Relaxed point defects in UZrC2 (R-3m)

Each is one defect in a periodic cell, named by the atoms that it adds and removes. Nearby atoms may have rearranged, and its site needn't be the most stable one. Unless it was free, the lattice is the bulk crystal's, which may come from another functional.

One interstitial Si atom (C32SiU16Zr16, net moment 1.3 μB), relaxed in r2SCAN with the lattice free:
65
Lattice="6.8529 3.9646 5.7172 0 -11.8808 -0.009 13.7059 23.7616 0.018" pbc="T T T"
U 1.666 -8.929 0.036
U 1.673 -2.972 0.013
U 5.15 -2.924 0.041
U 3.407 -0.009 0.012
U 8.627 8.909 0.022
U 6.893 11.872 0.021
U 10.335 11.863 0.025
U 13.671 11.863 0.025
U 12.003 14.881 0.027
U 10.315 17.855 0.032
U 13.69 17.855 0.032
U 8.634 14.833 0.054
C 3.412 -7.92 1.43
C 3.409 -1.985 1.45
C 5.15 0.981 1.39
C 6.887 3.961 1.439
C 5.15 6.934 1.433
C 1.802 -4.977 1.454
C 10.298 3.988 1.479
C 8.498 6.904 1.463
C 6.891 9.895 1.459
C 8.602 12.866 1.467
C 15.404 12.866 1.467
C 12.003 12.968 1.487
C 13.707 15.869 1.488
C 12.003 7.07 1.607
C 10.388 9.848 1.589
C 13.618 9.848 1.589
Si 12.003 8.93 2.236
Zr 5.15 -1.003 2.812
Zr 3.422 1.989 2.809
Zr 6.877 1.989 2.809
Zr 3.491 -3.973 2.871
Zr 6.808 -3.973 2.871
Zr 10.272 2.048 2.886
Zr 8.522 4.911 2.882
Zr 5.15 4.951 2.858
Zr 12.003 4.973 2.891
Zr 8.585 10.889 2.882
Zr 15.421 10.889 2.882
Zr 13.733 13.929 2.895
Zr 15.483 16.792 2.891
Zr 9.969 7.731 2.966
Zr 12.003 11.28 2.982
Zr 14.036 19.612 2.975
C 12.003 8.939 4.11
C 6.86 0.007 4.182
C 5.15 2.946 4.179
C 17.146 23.769 4.2
C 6.815 -5.96 4.277
C 5.15 -2.972 4.257
C 8.52 -2.97 4.307
C 10.251 0.065 4.329
C 8.555 2.964 4.278
C 12.003 3.033 4.296
C 10.231 5.893 4.319
C 13.754 11.946 4.337
C 15.45 14.844 4.287
C 13.775 17.774 4.328
C 17.191 17.802 4.295
C 15.485 20.792 4.325
U 18.856 24.751 5.443
U 12.003 6.944 5.708
U 10.289 9.893 5.711
U 13.717 9.893 5.711
